Relaxed surfaces of Mg3Ca4 (I4/mmm)

Miller indices refer to the conventional cell with roughly a = 3.9 Å, c = 29.5 Å. A slab's termination, or an adsorbate's site, needn't be the most stable one. Unless it was free, the lattice is the bulk crystal's, which may come from another functional.

A (001) slab (4 Ca and 3 Mg atoms), relaxed in RPBE:
7
Lattice="4.0255 0 0 0 4.0255 0 0 0 27.0595" pbc="T T F"
Ca 0 0 7.51
Mg 2.013 2.013 9.49
Ca 0 0 11.517
Mg 2.013 2.013 13.53
Ca 0 0 15.542
Mg 2.013 2.013 17.57
Ca 0 0 19.549

A (001) slab with H added as an adsorbate (16 Ca, 1 H and 12 Mg atoms), relaxed in RPBE with the first 16 atoms held:
29
Lattice="8.051 0 0 0 8.051 0 0 0 27.0595" pbc="T T F"
Ca 0 0 6.26
Ca 4.026 0 6.26
Ca 0 4.026 6.26
Ca 4.026 4.026 6.26
Mg 2.013 2.013 8.24
Mg 6.038 2.013 8.24
Mg 2.013 6.038 8.24
Mg 6.038 6.038 8.24
Ca 0 0 10.267
Ca 4.026 0 10.267
Ca 0 4.026 10.267
Ca 4.026 4.026 10.267
Mg 2.013 2.013 12.28
Mg 6.038 2.013 12.28
Mg 2.013 6.038 12.28
Mg 6.038 6.038 12.28
Ca 0.004 0.004 14.267
Ca 4.031 4.031 14.281
Ca 8.045 4.025 14.275
Ca 4.025 8.045 14.275
Mg 2.028 2.028 16.255
Mg 6.03 2.009 16.292
Mg 2.009 6.03 16.292
Mg 6.065 6.065 16.301
Ca 0.058 0.058 18.224
Ca 3.966 0.064 18.23
Ca 0.064 3.966 18.23
Ca 4.064 4.064 18.236
H 1.83 1.83 18.366

A (001) slab with S added as an adsorbate (16 Ca, 12 Mg and 1 S atoms), relaxed in RPBE with the first 16 atoms held:
29
Lattice="8.051 0 0 0 8.051 0 0 0 27.0595" pbc="T T F"
Ca 0 0 6.26
Ca 4.026 0 6.26
Ca 0 4.026 6.26
Ca 4.026 4.026 6.26
Mg 2.013 2.013 8.24
Mg 6.038 2.013 8.24
Mg 2.013 6.038 8.24
Mg 6.038 6.038 8.24
Ca 0 0 10.267
Ca 4.026 0 10.267
Ca 0 4.026 10.267
Ca 4.026 4.026 10.267
Mg 2.013 2.013 12.28
Mg 6.038 2.013 12.28
Mg 2.013 6.038 12.28
Mg 6.038 6.038 12.28
Ca 0.004 4.03 14.284
Ca 4.021 4.03 14.284
Ca 0.004 8.047 14.284
Ca 4.021 8.047 14.284
Mg 6.038 2.013 16.215
Mg 2.013 2.013 16.302
Mg 6.038 6.038 16.302
Mg 2.013 6.038 16.364
Ca 4.088 0.063 18.292
Ca 7.988 0.063 18.292
Ca 4.088 3.963 18.292
Ca 7.988 3.963 18.292
S 6.038 2.013 18.989
